Relaxed crystal structures

ZrPd3 (Pm-3m), relaxed in PBEsol:
{"group": "Pm-3m", "cell": {"a": 3.969}, "sites": [["Zr", "1a", 0, 0, 0], ["Pd", "3c", 0, 0.5, 0.5]]}
